Relaxed structures: In0.75Al0.25As/AlAs0.75Sb0.25 on InP(001)

Each layer is strained to the substrate's lattice, and an alloy is one quasirandom cell.

A superlattice of the two layers (Al29As42In19Sb6), relaxed in r2SCAN:
96
Lattice="8.3226 0 0 0 8.3226 0 0 0 35.2981" pbc="T T T"
In 0.033 0.004 0.721
Al 4.16 4.055 0.728
In 8.319 4.155 0.676
In 4.132 0.083 0.752
As 2.178 4.144 2.176
As 6.141 4.133 2.165
As 2.083 0.001 2.327
As 6.243 0.01 2.259
In 2.123 2.113 3.828
In 6.204 2.095 3.806
In 2.151 6.197 3.832
In 6.179 6.213 3.772
As 8.317 2.094 5.301
As 8.301 6.224 5.287
As 4.171 2.082 5.468
As 4.195 6.233 5.5
Al 4.182 0.014 6.838
In 8.296 0.002 6.849
Al 4.184 4.141 6.838
In 8.292 4.156 6.859
As 2.186 4.162 8.238
As 6.129 4.061 8.334
As 2.192 8.318 8.261
As 6.121 0.096 8.356
In 2.138 2.093 9.821
Al 6.183 2.097 9.813
In 2.148 6.225 9.822
In 6.182 6.225 9.813
As 8.218 2.087 11.193
As 0 6.238 11.291
As 4.269 2.184 11.368
As 4.17 6.138 11.468
In 8.286 0.028 12.81
In 8.306 4.136 12.833
In 4.196 0.022 12.859
Al 4.181 4.139 12.877
As 2.068 0.017 14.343
As 2.174 4.139 14.302
As 6.151 4.159 14.342
As 6.255 8.321 14.441
In 2.11 2.074 15.915
In 2.095 6.245 15.887
In 6.219 2.107 15.961
In 6.232 6.212 15.969
As 0.022 2.078 17.48
As 0.03 6.245 17.511
As 4.135 6.258 17.542
As 4.146 2.066 17.559
Al 0.094 4.14 18.802
Al 0.004 0.023 18.855
Al 4.064 4.166 18.854
Al 4.162 8.32 18.924
As 2.056 0.02 20.246
As 6.273 0.024 20.285
As 2.056 4.14 20.268
Sb 6.263 4.15 20.305
Al 1.989 6.25 21.574
Al 2.068 2.069 21.658
Al 6.366 6.353 21.732
Al 6.253 1.983 21.805
As 0.057 2.064 23.113
As 4.104 2.06 23.096
As 0.075 6.261 23.121
Sb 4.12 6.257 23.104
Al 0.125 0.008 24.502
Al 0.107 4.155 24.481
Al 4.034 0.101 24.578
Al 4.05 4.055 24.555
As 2.059 0.018 26.01
Sb 6.257 0.017 25.992
As 2.059 4.147 26.007
Sb 6.258 4.147 25.996
Al 2.063 2.066 27.391
Al 2.078 6.262 27.371
Al 6.256 2.08 27.593
Al 6.24 6.246 27.567
As 0.063 2.058 28.842
As 4.098 2.066 28.835
As 0.059 6.271 28.84
As 4.097 6.264 28.833
Al 0.123 4.151 30.138
Al 0.036 0.02 30.249
Al 4.123 0.005 30.241
Al 4.032 4.166 30.162
As 6.24 0.032 31.591
As 2.061 4.148 31.63
Sb 6.254 4.154 31.575
As 2.081 0.021 31.654
Al 2.086 2.091 33.045
Al 2.002 6.24 32.964
Al 6.332 6.348 33.015
Al 6.228 2.003 33.098
As 0.012 2.058 34.395
As 0.019 6.266 34.401
As 4.143 2.157 34.456
Sb 4.153 6.167 34.468
